Relaxed surfaces of CoSi (P213)

Miller indices refer to the conventional cell with roughly a = 4.4 Å. A slab's termination, or an adsorbate's site, needn't be the most stable one. Unless it was free, the lattice is the bulk crystal's, which may come from another functional.

A (100) slab (8 Co and 8 Si atoms), relaxed in r2SCAN:
16
Lattice="4.383 0 0 0 4.383 0 0 0 21.5088" pbc="T T F"
Si 0.708 1.602 7.115
Co 1.515 3.784 7.157
Si 3.703 3.721 7.735
Co 2.862 1.567 7.946
Co 0.624 0.658 9.233
Si 1.502 2.887 9.249
Si 2.87 0.677 10.053
Co 3.748 2.832 10.105
Co 1.557 3.743 11.404
Si 0.678 1.514 11.456
Co 2.816 1.534 12.276
Si 3.693 3.688 12.26
Co 0.67 0.625 13.563
Si 1.511 2.853 13.774
Si 2.9 0.589 14.393
Co 3.706 2.79 14.352

A (100) slab with H2O added as an adsorbate (16 Co, 2 H, 1 O and 16 Si atoms), relaxed in r2SCAN with the first 16 atoms held:
35
Lattice="4.383 4.383 0 -4.383 4.383 0 0 0 21.5088" pbc="T T F"
Si 0.708 1.602 5.865
Co -2.868 3.784 5.907
Co 1.515 3.784 5.907
Si 0.708 5.985 5.865
Si -0.68 3.721 6.485
Si 3.703 3.721 6.485
Co -1.521 1.567 6.696
Co -1.521 5.95 6.696
Co 0.624 0.658 7.983
Si -2.881 2.887 7.999
Si 1.502 2.887 7.999
Co 0.624 5.041 7.983
Si -1.513 5.06 8.803
Si 2.87 5.06 8.803
Co -0.635 2.832 8.855
Co -0.635 7.215 8.855
Co -2.828 3.736 10.149
Si 0.674 1.509 10.197
Co 1.556 3.749 10.155
Si 0.682 5.898 10.208
Si -0.692 3.683 11.028
Co -1.571 5.91 11.006
Si -0.69 8.064 11.006
Co 2.826 5.938 11.058
Co -3.718 4.996 12.307
Co 0.647 5.016 12.32
Si 1.49 2.852 12.454
Si 1.496 7.23 12.537
Si -1.514 4.999 13.126
Si 2.874 4.951 13.144
Co -0.702 7.18 13.112
Co -0.696 2.762 13.203
O -0.158 2.834 15.217
H 0.464 2.099 15.298
H 0.387 3.632 15.255

A (100) slab with NH3 added as an adsorbate (16 Co, 3 H, 1 N and 16 Si atoms), relaxed in r2SCAN with the first 16 atoms held:
36
Lattice="4.383 4.383 0 -4.383 4.383 0 0 0 21.5088" pbc="T T F"
Si 0.708 1.602 5.865
Co -2.868 3.784 5.907
Co 1.515 3.784 5.907
Si 0.708 5.985 5.865
Si -0.68 3.721 6.485
Si 3.703 3.721 6.485
Co -1.521 1.567 6.696
Co -1.521 5.95 6.696
Co 0.624 0.658 7.983
Si -2.881 2.887 7.999
Si 1.502 2.887 7.999
Co 0.624 5.041 7.983
Si -1.513 5.06 8.803
Si 2.87 5.06 8.803
Co -0.635 2.832 8.855
Co -0.635 7.215 8.855
Co 1.556 3.736 10.146
Si 0.684 1.516 10.208
Co -2.824 3.751 10.154
Si 0.674 5.893 10.198
Si -0.692 3.679 11.009
Co 2.809 5.91 11.006
Si -0.691 8.065 11.028
Co -1.555 5.942 11.065
Co -3.738 5.015 12.314
Co 0.665 4.991 12.303
Si 1.499 2.844 12.548
Si 1.49 7.232 12.468
Co -0.698 2.793 13.116
Si 2.871 4.999 13.125
Si -1.508 4.947 13.152
Co -0.692 7.131 13.222
N -0.22 7.212 15.182
H 0.382 6.427 15.404
H 0.292 8.071 15.356
H -1.023 7.185 15.798
